Relaxed structures from a DFT study of gaseous 2-C4F8; name: (E)-octafluoro-2-butene

They can include metastable forms and fragments. An ion may have rearranged or come apart. Learned potentials proposed many of the starting structures.

The neutral form of the molecule with SMILES FC(F)(F)/C(F)=C(\F)C(F)(F)F (4 C and 8 F atoms, singlet), relaxed in ωB97X-D3(BJ):
12
pbc="F F F"
F 2.786 0.171 -0.623
C 1.858 -0.691 -0.187
F 2.009 -1.834 -0.869
F 2.083 -0.937 1.1
C 0.476 -0.122 -0.446
F 0.301 0.123 -1.742
C -0.476 0.122 0.446
F -0.301 -0.123 1.742
C -1.858 0.691 0.187
F -2.786 -0.171 0.623
F -2.009 1.834 0.87
F -2.083 0.937 -1.1

The cation of the molecule with SMILES FC(F)(F)/C(F)=C(\F)C(F)(F)F (4 C and 8 F atoms, charge +1, doublet), relaxed in ωB97X-D3(BJ):
12
pbc="F F F"
F 2.465 0.451 0.638
C 1.932 -0.641 0.112
F 2.653 -1.084 -0.888
F 1.777 -1.572 1.041
C 0.514 -0.265 -0.41
F 0.259 -0.447 -1.64
C -0.514 0.265 0.41
F -0.259 0.447 1.64
C -1.932 0.641 -0.112
F -2.465 -0.451 -0.639
F -2.653 1.084 0.888
F -1.777 1.572 -1.04

The anion of the molecule with SMILES FC(F)(F)/C(F)=C(\F)C(F)(F)F (4 C and 8 F atoms, charge -1, doublet), relaxed in ωB97X-D3(BJ):
12
pbc="F F F"
F 2.76 0.112 0.067
C 1.758 -0.781 -0.245
F 2.259 -1.45 -1.329
F 1.727 -1.667 0.771
C 0.445 -0.174 -0.497
F 0.529 0.644 -1.656
C -0.487 0.067 0.486
F -0.101 0.467 1.793
C -1.844 0.557 0.217
F -2.75 0.187 1.175
F -1.968 1.928 0.177
F -2.328 0.11 -0.959

The neutral form of the molecule with SMILES F[C]=C(F)C(F)(F)F (3 C and 5 F atoms, doublet), relaxed in ωB97X-D3(BJ):
8
pbc="F F F"
F 2.546 0.212 -1.055
C 1.266 0.076 -0.927
C 0.514 0.065 0.152
F 1.016 0.205 1.389
C -0.98 -0.1 0.115
F -1.411 -0.217 -1.145
F -1.592 0.952 0.676
F -1.359 -1.192 0.795

The anion of the molecule with SMILES F[C]=C(F)C(F)(F)F (3 C and 5 F atoms, charge -1, singlet), relaxed in ωB97X-D3(BJ):
8
pbc="F F F"
F 2.588 0.234 -0.843
C 1.216 0.087 -1.126
C 0.526 0.056 0.026
F 1.044 0.15 1.316
C -0.943 -0.092 0.11
F -1.552 -0.192 -1.079
F -1.55 0.951 0.764
F -1.329 -1.194 0.832

The neutral form of the molecule with SMILES F/C(=[C]\C(F)(F)F)C(F)(F)F (4 C and 7 F atoms, doublet), relaxed in ωB97X-D3(BJ):
11
pbc="F F F"
F 0.488 0.669 -1.618
C 0.491 0.294 -0.335
C -0.519 -0.273 0.261
C -1.903 -0.737 -0.003
F -2.275 -0.429 -1.256
F -2.771 -0.164 0.839
F -2.002 -2.063 0.143
C 1.814 0.603 0.341
F 2.065 1.916 0.3
F 1.797 0.211 1.615
F 2.814 -0.027 -0.286

The anion of the molecule with SMILES F/C(=[C]\C(F)(F)F)C(F)(F)F (4 C and 7 F atoms, charge -1, singlet), relaxed in ωB97X-D3(BJ):
11
pbc="F F F"
F -0.262 0.753 -1.395
C 0.218 0.375 -0.126
C -0.141 -0.648 0.606
C -1.18 -1.535 0.06
F -0.858 -2.136 -1.129
F -2.392 -0.93 -0.144
F -1.479 -2.592 0.885
C 1.254 1.401 0.233
F 0.749 2.667 0.245
F 1.811 1.204 1.433
F 2.279 1.44 -0.667
